Relaxed structures: amorphous Ge31Sb22Se47

A learned potential made each cell by melting and quenching, and DFT then relaxed it at 0 K.

A cell of the glass, with its volume free (Ge31Sb22Se47), relaxed in r2SCAN+rVV10:
100
Lattice="14.2242 0 0 0 14.2242 0 0 0 14.2242" pbc="T T T"
Se 12.158 1.221 0.104
Sb 6.184 13.905 0.119
Sb 2.195 10.038 0.176
Se 6.641 3.007 0.451
Se 6.073 6.935 0.464
Se 9.513 5.707 0.725
Se 2.87 4.048 1.343
Sb 13.865 8.944 1.277
Ge 7.278 5.092 1.353
Sb 3.42 6.602 1.857
Ge 0.264 13.863 1.879
Sb 8.552 8.958 1.974
Se 12.886 4.627 2.083
Sb 11.449 11.938 2.09
Ge 12.216 2.34 2.194
Se 2.737 14.052 2.267
Ge 10.634 5.005 2.687
Sb 7.46 13.242 2.699
Se 4.665 9.769 2.771
Se 0.887 7.076 2.95
Se 9.97 2.694 3.115
Se 13.919 11.688 3.059
Se 10.654 9.797 3.335
Ge 6.883 10.633 3.282
Se 7.117 5.062 3.707
Se 13.511 1.214 3.796
Ge 2.672 1.85 3.923
Se 5.128 2.178 3.921
Ge 8.206 7.216 4.086
Ge 3.55 12.76 4.444
Se 10.506 6.431 4.527
Ge 5.701 14.199 4.53
Ge 1.699 8.276 4.86
Sb 4.007 5.394 5.069
Ge 3.691 9.884 5.053
Sb 0.449 4.037 5.218
Se 9.314 13.38 5.24
Ge 0.596 11.677 5.707
Se 2.278 0.132 5.805
Sb 10.898 1.852 5.766
Se 7.255 10.39 5.767
Ge 4.879 7.787 5.897
Se 14.023 9.178 6.15
Se 1.762 6.261 6.28
Ge 7.316 7.95 6.293
Se 12.626 12.727 6.28
Ge 7.449 0.27 6.384
Sb 9.894 11.151 6.426
Se 8.373 2.612 6.462
Sb 12.166 4.332 6.765
Se 1.619 3.115 7.378
Ge 3.849 4.055 7.438
Se 4.736 12.191 7.677
Se 9.9 7.784 7.933
Se 5.209 2.162 8.12
Ge 1.376 9.269 8.157
Sb 4.03 8.44 8.352
Se 1.37 11.713 8.415
Sb 3.479 0.159 8.507
Se 10.938 1.093 8.509
Ge 12.771 2.653 8.78
Sb 13.069 12.509 8.845
Ge 7.695 13.689 8.767
Ge 9.285 3.014 8.869
Se 13.493 6.406 8.901
Se 9.425 11.984 8.854
Se 0.214 0.733 9.002
Sb 6.796 5.553 9.16
Sb 3.911 5.795 9.534
Sb 7.729 8.276 9.451
Ge 11.512 7.511 9.623
Ge 5.902 12.388 9.818
Se 7.841 1.451 10.233
Se 12.416 9.658 10.343
Sb 0.412 8.324 10.479
Se 4.377 13.614 11.05
Ge 12.726 2.967 11.253
Ge 14.056 0.93 11.441
Ge 9.836 0.357 11.512
Se 10.765 6.383 11.526
Ge 6.628 10.658 11.512
Se 5.421 8.66 11.57
Se 7.285 4.95 11.654
Se 9.012 10.465 11.886
Se 12.654 13.302 11.884
Se 0.409 4.233 11.956
Ge 8.559 7.467 12.01
Se 1.245 10.821 12.095
Se 3.728 2.236 12.278
Ge 5.181 6.013 12.474
Sb 10.564 2.757 12.799
Sb 1.383 2.223 13.329
Sb 2.346 7.332 13.397
Ge 14.094 12.236 13.567
Se 14.002 7.039 13.726
Ge 4.534 3.913 13.784
Se 8.765 14.019 13.801
Se 6.11 11.304 13.858
Se 12.076 10.75 14.048
Ge 8.728 11.392 14.15

A cell of the glass, with its volume free (Ge31Sb22Se47), relaxed in r2SCAN+rVV10:
100
Lattice="14.1263 0 0 0 14.1263 0 0 0 14.1263" pbc="T T T"
Se 1.772 0.921 0.094
Sb 4.42 1.063 0.264
Se 7.727 1.454 0.573
Se 0.063 9.557 0.58
Sb 2.268 11.059 0.579
Sb 5.207 5.58 0.75
Ge 10.859 3.781 0.922
Se 12.827 5.323 0.908
Se 3.446 8.747 0.888
Ge 10.953 0.072 1.047
Se 12.955 12.918 1.333
Ge 5.263 12.219 1.902
Se 7.179 4.426 1.964
Se 3.103 4.664 2.032
Ge 6.246 8.467 2.139
Se 7.933 12.286 2.051
Ge 9.883 6.941 2.643
Sb 0.307 2.683 2.847
Sb 4.475 2.275 2.957
Sb 2.016 8.083 3.022
Se 12.05 8.055 2.997
Se 8.573 9.024 3.127
Se 2.251 11.939 3.057
Se 10.233 3.247 3.178
Ge 10.561 0.866 3.406
Ge 7.662 0.191 3.582
Se 5.605 10.416 3.711
Se 5.198 13.818 3.809
Se 13.039 0.75 4.092
Se 5.595 6.963 4.125
Se 2.259 1.584 4.152
Ge 3.301 5.991 4.184
Ge 3.264 10.101 4.252
Ge 7.045 4.88 4.43
Se 11.29 11.315 4.443
Se 13.568 4.422 4.592
Se 9.42 6.086 4.985
Sb 12.325 7.469 5.519
Se 0.31 9.091 5.627
Se 8.105 12.806 5.584
Ge 10.543 13.36 5.587
Sb 8.237 8.427 5.704
Ge 10.679 9.554 5.948
Sb 13.212 2.426 6.269
Se 8.539 2.364 6.389
Sb 2.591 4.252 6.678
Se 1.642 12.454 6.75
Ge 5.315 3.476 6.818
Ge 2.99 10.515 6.776
Se 5.192 0.94 6.972
Ge 13.609 11.321 7.183
Ge 7.517 0.371 7.318
Se 4.912 7.274 7.707
Ge 1.63 8.565 7.661
Sb 10.699 2.725 7.793
Se 8.177 5.913 8.129
Se 10.653 10.505 8.19
Ge 10.811 14.08 8.196
Sb 1.567 2.153 8.345
Se 4.794 11.363 8.283
Ge 2.769 6.344 8.443
Se 11.672 6.731 8.471
Sb 8.031 10.37 8.551
Se 13.2 13.799 8.8
Se 13.915 4.064 8.872
Ge 6.074 5.865 9.248
Se 0.16 9.755 9.154
Se 5.28 3.688 9.303
Ge 7.823 12.891 9.342
Sb 3.709 13.589 9.346
Ge 9.815 6.12 9.848
Ge 11.96 8.774 9.819
Sb 5.357 9.438 10.355
Se 9.856 13.392 10.6
Se 2.556 2.216 10.846
Se 8.518 2.529 10.801
Sb 12.793 3.203 11.092
Ge 2.941 6.577 11.095
Se 9.006 7.956 11.145
Se 2.886 9.029 11.084
Se 2.259 12.418 11.217
Sb 5.994 13.573 11.181
Ge 10.247 4.139 11.262
Ge 10.545 10.878 11.303
Sb 12.847 0.154 11.373
Se 5.531 6.688 11.438
Se 13.038 11.501 11.672
Ge 1.391 0.402 11.9
Se 13.359 7.119 11.854
Se 5.76 11.255 12.286
Sb 0.272 4.978 12.807
Ge 7.502 3.089 12.921
Sb 4.842 3.508 12.86
Ge 9.264 4.745 13.45
Sb 9.242 7.305 13.784
Se 10.321 10.529 13.898
Sb 8.738 13.283 13.878
Se 11.96 1.942 14.032
Ge 12.07 7.588 14.027
Ge 12.6 11.132 14

A cell of the glass, with its volume free (Ge31Sb22Se47), relaxed in r2SCAN+rVV10:
100
Lattice="14.1708 0 0 0 14.1708 0 0 0 14.1708" pbc="T T T"
Se 0.097 0.752 0.035
Sb 6.798 4.136 0.3
Se 1.762 8.732 0.304
Ge 1.677 2.461 0.631
Ge 3.926 11.539 0.675
Sb 6.353 8.89 0.756
Se 6.054 0.823 0.892
Ge 7.549 13.073 0.898
Sb 0.935 5.028 1.107
Ge 10.375 5.033 1.535
Se 4.704 4.858 1.652
Ge 13.738 7.954 1.747
Se 11.713 12.785 1.803
Ge 4.251 13.768 1.83
Sb 10.921 2.415 1.928
Se 8.106 5.568 2.056
Ge 2.259 10.326 2.239
Se 9.55 9.441 2.302
Se 2.737 1.379 2.532
Se 13.565 10.087 2.933
Ge 10.105 11.587 3.177
Se 11.563 6.181 3.261
Ge 4.685 3.105 3.424
Sb 3.383 8.096 3.432
Ge 8.055 13.012 3.372
Sb 13.297 2.107 3.512
Sb 8.842 1.463 3.689
Sb 13.916 4.919 3.741
Se 6.103 11.076 3.734
Ge 4.679 12.966 4.163
Se 2.842 4.524 4.409
Se 2.479 12.142 4.783
Se 7.162 7.899 4.873
Se 1.279 7.636 4.969
Ge 5.124 9.267 5.157
Ge 0.278 9.876 5.19
Se 12.387 13.276 5.408
Ge 10.965 11.364 5.522
Ge 10.485 0.61 5.632
Se 6.863 4.08 5.731
Se 5.613 0.241 5.836
Se 12.108 2.473 5.843
Sb 10.002 4.336 5.879
Se 1.844 1.328 6.104
Ge 6.447 6.311 6.45
Ge 2.524 3.598 6.574
Se 12.211 9.597 6.622
Se 9.078 11.639 6.986
Se 11.7 6.064 7.064
Se 4.244 6.859 7.069
Ge 2.672 12.133 7.167
Sb 10.068 8.063 7.342
Se 0.533 4.484 7.574
Ge 5.163 9.15 7.705
Ge 9.137 14.026 7.707
Ge 4.587 13.535 7.814
Se 2.767 9.889 7.971
Sb 0.193 0.921 8.052
Se 9.699 2.931 8.139
Sb 0.606 7.016 8.147
Ge 4.426 3.719 8.175
Se 0.591 12.533 8.242
Ge 7.054 3.705 8.274
Se 7.719 6.168 8.486
Se 5.991 12.069 9.006
Ge 4.249 1.409 9.148
Se 11.041 14.132 9.261
Se 10.525 8.283 9.905
Sb 11.139 11.657 9.944
Sb 10.775 4.527 9.974
Ge 7.53 13.758 9.958
Se 1.97 1.113 10.178
Se 3.648 4.797 10.199
Se 12.702 2.72 10.318
Se 13.559 6.415 10.539
Sb 8.075 9.023 10.476
Ge 3.067 10.936 10.642
Se 5.877 1.263 10.835
Sb 2.038 7.38 10.768
Se 0.732 9.818 10.89
Se 4.518 8.79 11.091
Se 8.81 11.44 11.217
Ge 2.155 3.295 11.256
Ge 14.076 4.255 11.5
Se 9.455 3.759 12.121
Se 12.367 12.526 12.168
Se 6.355 5.727 12.409
Se 2.489 12.337 13.032
Se 3.398 2.578 13.145
Sb 8.387 7.868 13.147
Sb 10.93 5.882 13.174
Sb 4.445 7.321 13.338
Sb 12.038 1.857 13.446
Sb 0.401 10.716 13.414
Sb 6.224 11.348 13.457
Se 9.143 13.978 13.486
Ge 13.08 4.344 13.716
Se 12.294 8.547 13.878
Ge 10.701 12.188 13.893
Ge 10.128 9.715 14.16

A cell of the glass, with its volume free (Ge31Sb22Se47), relaxed in r2SCAN+rVV10:
100
Lattice="14.0988 0 0 0 14.0988 0 0 0 14.0988" pbc="T T T"
Se 5.246 8.092 0.02
Sb 0.184 11.934 0.151
Se 11.473 8.32 0.321
Se 1.152 9.506 0.281
Se 12.628 0.735 0.571
Ge 11.409 5.866 0.902
Se 3.129 2.123 1.132
Se 9.668 12.718 1.321
Se 7.938 9.998 1.42
Se 9.056 5.727 1.457
Ge 4.727 3.771 1.608
Se 5.683 13.173 1.827
Ge 7.936 2.038 2.043
Se 3.783 5.911 2.146
Ge 5.847 9.086 2.116
Se 2.576 11.819 2.117
Sb 13.664 6.081 2.39
Ge 11.639 13.534 2.362
Se 13.927 3.535 2.514
Sb 10.372 3.038 2.694
Se 12.535 11.353 2.871
Ge 4.674 11.244 2.976
Sb 7.883 13.641 3.047
Se 6.239 3.199 3.341
Se 0.95 0.241 3.658
Ge 8.88 6.371 3.833
Ge 6.707 7.657 3.996
Se 2.446 8.614 3.977
Se 10.617 8.014 4.065
Sb 11.271 0.939 4.486
Sb 2.768 6.119 4.533
Sb 0.568 11.651 4.489
Sb 3.278 0.881 4.67
Sb 9.73 10.743 4.726
Sb 0.796 3.493 4.942
Sb 9.109 3.888 5.094
Se 7.16 9.801 5.1
Ge 4.206 12.418 5.173
Sb 0.24 8.615 5.398
Sb 13.07 5.671 5.716
Ge 5.162 6.559 5.684
Ge 13.758 1.067 5.908
Ge 9.583 13.532 5.995
Se 5.643 4.267 6.239
Sb 7.225 0.864 6.362
Ge 10.847 7.677 6.636
Se 13.324 12.68 6.568
Se 2.819 11.224 6.703
Se 6.175 12.52 6.741
Se 11.289 3.88 6.853
Se 8.524 6.907 7.025
Se 2.292 1.003 7.058
Se 10.508 10.145 7.099
Se 5.099 8.065 7.625
Ge 7.726 9.113 7.597
Se 2.029 4.514 7.811
Se 1.076 8.352 7.815
Ge 1.413 12.884 8.007
Ge 0.239 6.095 8.107
Ge 10.411 0.298 8.224
Sb 12.512 1.977 8.235
Ge 6.054 4.359 8.558
Se 8.397 3.884 8.69
Sb 8.004 1.195 9.195
Sb 4.912 12.912 9.158
Se 10.977 6.075 9.509
Ge 5.391 6.53 9.482
Se 10.877 12.431 9.538
Se 4.766 2.736 9.696
Se 7.41 12.47 9.919
Ge 2.868 4.191 10.027
Sb 4.215 10.32 10.321
Se 1.641 10.835 10.308
Ge 13.205 5.911 10.389
Se 3.447 6.374 10.81
Ge 7.377 9.463 10.765
Se 7.192 6.933 10.901
Se 13.897 0.243 10.991
Se 13.53 8.262 10.955
Se 9.804 9.57 11.01
Se 10.804 2.455 11.214
Ge 8.637 3.81 11.417
Ge 11.842 13.207 11.557
Se 1.575 3.21 11.679
Ge 10.253 5.72 11.735
Ge 1.277 12.638 11.865
Se 3.401 13.782 12
Se 6.401 0.985 12.549
Sb 7.277 12.652 12.581
Ge 9.629 7.915 12.735
Ge 3.813 2.371 12.848
Sb 12.462 4.452 12.769
Se 12.201 11.223 12.836
Sb 4.562 11.56 12.937
Sb 10.393 0.7 13.166
Ge 13.68 8.16 13.264
Ge 7.388 8.992 13.371
Ge 7.786 2.693 13.67
Se 5.908 4.352 13.723
Se 0.459 6.009 13.923

A cell of the glass, with its volume free (Ge31Sb22Se47), relaxed in r2SCAN+rVV10:
100
Lattice="14.1997 0 0 0 14.1997 0 0 0 14.1997" pbc="T T T"
Ge 13.138 4.057 0.012
Se 4.083 8.309 0.211
Se 13.31 1.685 0.402
Se 5.301 4.717 0.358
Ge 10.066 6.036 0.391
Se 1.218 12.874 0.568
Se 1.16 4.664 0.673
Ge 7.861 13.764 0.842
Se 7.601 8.956 0.891
Ge 5.419 13.449 0.911
Sb 1.502 2.157 1.302
Ge 10.339 11.144 1.358
Se 0.516 9.282 1.501
Ge 7.989 1.85 1.69
Se 11.824 5.106 1.72
Se 4.673 11.332 1.81
Se 12.253 12.473 1.774
Ge 8.252 6.896 1.938
Se 4.518 1.091 2.1
Se 10.322 1.894 2.154
Se 11.158 9.122 2.252
Ge 6.045 5.687 2.424
Ge 0.815 7.169 2.61
Se 8.63 12.431 2.739
Sb 3.936 7.326 2.951
Ge 13.835 10.959 2.996
Ge 1.424 12.675 3.009
Ge 6.441 1.755 3.643
Ge 9.541 8.108 3.654
Sb 10.455 -0.001 3.934
Se 0.274 0.427 3.858
Ge 3.744 12.316 3.971
Se 6.242 4.119 4.222
Se 9.998 4.887 4.639
Se 13.782 4.433 4.732
Se 8.222 9.639 4.849
Ge 11.146 6.995 5.136
Sb 13.803 7.595 5.123
Se 3.048 10.18 5.106
Ge 5.017 8.573 5.209
Se 13.237 10.196 5.167
Se 2.915 2.854 5.443
Se 8.861 1.314 5.582
Sb 11.742 3.026 5.648
Se 3.308 6.706 5.61
Sb 5.101 0.35 5.744
Se 6.381 12.302 5.704
Sb 0.014 13.592 6.238
Ge 0.936 3.616 6.629
Se 10.185 12.152 6.59
Ge 8.659 4.304 6.732
Sb 4.294 4.561 6.821
Ge 8.51 8.484 6.957
Se 2.491 13.499 7.037
Se 7.353 6.467 7.165
Se 10.807 7.997 7.268
Se 13.759 1.655 7.417
Ge 7.952 12.082 7.51
Ge 2.805 11.102 7.62
Sb 10.311 0.324 7.741
Se 10.859 3.929 7.939
Sb 6.417 1.778 7.95
Ge 2.143 5.326 8.444
Sb 14.069 6.853 8.402
Se 7.732 9.968 8.619
Sb 0.352 9.681 8.917
Se 4.606 8.361 9.064
Se 4.629 11.988 9.124
Se 4.126 1.601 9.257
Se 12.288 12.816 9.366
Sb 7.921 13.967 9.367
Sb 11.848 10.266 9.932
Se 5.59 5.185 10.247
Ge 3.56 6.543 10.206
Ge 1.16 4.145 10.41
Se 13.411 2.777 10.509
Ge 4.231 10.173 10.575
Sb 11.109 6.479 10.919
Ge 4.712 3.129 10.951
Se 8.651 5.754 11.016
Sb 1.377 13.633 11.033
Se 0.133 6.278 11.104
Sb 1.646 10.008 11.57
Sb 12.855 13.636 11.834
Ge 12.131 4.183 11.932
Se 6.102 10.477 12.107
Se 6.328 1.9 12.247
Se 2.714 3.528 12.176
Se 10.38 2.623 12.41
Sb 2.306 7.238 12.564
Sb 12.618 10.862 12.674
Ge 9.014 4.484 12.994
Sb 9.675 10.93 12.965
Se 4.337 13.44 12.958
Sb 6.256 8.054 13.067
Se 9.2 13.511 13.128
Se 11.165 7.696 13.24
Ge 2.202 0.58 13.286
Ge 3.081 11.356 13.909
Ge 7.127 3.315 14.002

A cell of the glass, with its volume free (Ge31Sb22Se47), relaxed in r2SCAN+rVV10:
100
Lattice="14.1227 0 0 0 14.1227 0 0 0 14.1227" pbc="T T T"
Se 9.562 4.864 0.673
Sb 12.093 10.272 0.777
Se 4.054 11.475 0.861
Se 5.352 5.97 1.144
Ge 9.436 10.797 1.063
Sb 7.358 9.025 1.158
Sb 6.677 0.536 1.263
Se 13.057 2.797 1.305
Sb 0.695 5.763 1.292
Se 1.309 8.373 1.412
Se 2.245 0.593 1.566
Ge 4.312 3.843 1.612
Sb 0.586 12.693 1.582
Sb 11.362 0.551 1.843
Se 11.387 7.943 1.82
Ge 11.273 4.292 2.276
Se 2.367 4.465 2.947
Se 9.666 12.295 2.994
Ge 7.275 12.706 3.085
Se 5.889 2.903 3.173
Ge 0.462 2.096 3.277
Sb 6.01 10.358 3.309
Sb 8.092 7.21 3.353
Se 9.955 2.767 3.596
Sb 12.873 6.043 3.577
Ge 0.966 9.18 3.628
Se 13.221 13.841 3.557
Se 2.466 11.044 3.784
Se 13.051 10.22 4.32
Sb 5.368 7.057 4.386
Se 7.968 9.354 4.836
Ge 5.146 4.398 4.878
Se 1.442 7.317 5.026
Se 13.463 3.856 5.099
Se 4.413 14.073 5.243
Ge 6.716 13.396 5.44
Se 11.331 7.689 5.712
Sb 11.107 3.176 5.939
Sb 3.226 2.896 5.991
Sb 9.611 5.757 6.036
Se 8.073 1.111 6.163
Ge 2.254 11.058 6.191
Ge 14.025 10.294 6.536
Se 11.372 13.353 6.613
Se 6.837 4.268 6.69
Se 1.007 0.307 6.774
Ge 5.873 6.524 6.945
Se 3.864 9.468 6.953
Se 2.019 4.881 7.127
Se 6.721 11.631 7.074
Ge 3.028 13.189 7.102
Sb 0.153 7.718 7.282
Sb 10.207 9.48 7.349
Ge 9.5 0.075 7.782
Sb 5.073 2.468 8.245
Ge 3.764 6.093 8.209
Sb 12.277 11.412 8.165
Se 7.278 7.824 8.38
Ge 0.929 1.997 8.633
Ge 2.507 8.235 8.569
Ge 9.219 6.336 8.673
Ge 7.975 12.609 8.842
Se 12.28 4.392 9.011
Se 9.569 2.039 9.134
Se 10.855 7.956 9.367
Ge 3.556 12.903 9.607
Se 4.68 4.503 9.743
Se 3.016 1.233 9.875
Se 9.019 10.787 9.934
Se 1.185 11.79 9.881
Se 13.363 0.658 10.134
Ge 11.695 2.374 10.165
Ge 3.094 10.029 10.245
Se 6.643 13.781 10.423
Sb 13.588 6.061 10.531
Se 8.828 5.038 10.624
Se 1.209 4.267 11.148
Sb 10.74 12.265 11.338
Ge 7.628 7.022 11.458
Se 5.903 9.921 11.689
Se 4.266 6.663 11.875
Sb 12.491 10.025 12.027
Ge 6.589 12.161 12.217
Se 1.937 9.192 12.331
Ge 0.761 11.452 12.396
Se 11.389 2.583 12.455
Ge 13.662 1.632 12.636
Se 6.054 3.208 12.636
Se 9.397 8.253 12.783
Ge 2.494 5.303 12.995
Ge 6.202 5.586 13.027
Sb 2.816 0.6 13.073
Se 12.777 5.924 13.054
Ge 8.857 12.244 13.251
Ge 3.804 3.116 13.415
Sb 4.334 9.123 13.662
Ge 5.029 13.261 13.762
Se 8.823 0.434 13.922
Se 12.767 13.516 13.937
Ge 10.736 6.762 13.954
